Relaxed structures: YPbPS

The outermost plane of Y on both faces of a (110) film of YPbPS was replaced by Sc, In or Bi. The film has 16 atoms in its cell. They relaxed, at the in-plane lattice that an earlier step gave it.

A (110) film of YPbPS, about 12 Å thick (on the ordered crystal's own axes), relaxed in PBE (Quantum ESPRESSO):
16
Lattice="5.8065 0 0 0 5.8347 0 0 0 21.7097" pbc="T T F"
Pb 0 2.917 6.429
S 2.903 2.917 6.419
P 0 0 6.604
Y 2.903 0 6.739
S 0 2.917 9.312
Pb 2.903 2.917 9.328
Y 0 0 9.381
P 2.903 0 9.441
P 0 0 12.268
Y 2.903 0 12.328
Pb 0 2.917 12.382
S 2.903 2.917 12.397
Y 0 0 14.971
P 2.903 0 15.106
S 0 2.917 15.291
Pb 2.903 2.917 15.281

A (110) film of YPbPS, about 12 Å thick (on the ordered crystal's own axes), with Sc for the outermost Y, relaxed in PBE (Quantum ESPRESSO):
16
Lattice="5.8065 0 0 0 5.8347 0 0 0 21.8492" pbc="T T F"
Pb 0 2.917 6.507
S 2.903 2.917 6.563
P 0 0 6.694
Sc 2.903 0 6.943
Y 0 0 9.444
S 0 2.917 9.378
Pb 2.903 2.917 9.385
P 2.903 0 9.474
P 0 0 12.375
Y 2.903 0 12.405
Pb 0 2.917 12.464
S 2.903 2.917 12.472
Sc 0 0 14.906
P 2.903 0 15.155
S 0 2.917 15.286
Pb 2.903 2.917 15.343

A (110) film of YPbPS, about 12 Å thick (on the ordered crystal's own axes), with In for the outermost Y, relaxed in PBE (Quantum ESPRESSO):
16
Lattice="5.8065 0 0 0 5.8347 0 0 0 21.8492" pbc="T T F"
Pb 0 2.917 6.475
S 2.903 2.917 6.526
P 0 0 6.552
In 2.903 0 6.822
S 0 2.917 9.345
Y 0 0 9.403
Pb 2.903 2.917 9.353
P 2.903 0 9.554
P 0 0 12.295
Y 2.903 0 12.446
Pb 0 2.917 12.496
S 2.903 2.917 12.504
In 0 0 15.027
P 2.903 0 15.297
S 0 2.917 15.324
Pb 2.903 2.917 15.375

A (110) film of YPbPS, about 12 Å thick (on the ordered crystal's own axes), with Bi for the outermost Y, relaxed in PBE (Quantum ESPRESSO):
16
Lattice="5.8065 0 0 0 5.8347 0 0 0 21.8492" pbc="T T F"
Pb 0 2.917 6.451
P 0 0 6.608
S 2.903 2.917 6.578
Bi 2.903 0 6.837
Y 0 0 9.337
S 0 2.917 9.341
Pb 2.903 2.917 9.415
P 2.903 0 9.536
P 0 0 12.313
Pb 0 2.917 12.434
Y 2.903 0 12.512
S 2.903 2.917 12.508
Bi 0 0 15.012
P 2.903 0 15.241
S 0 2.917 15.271
Pb 2.903 2.917 15.398
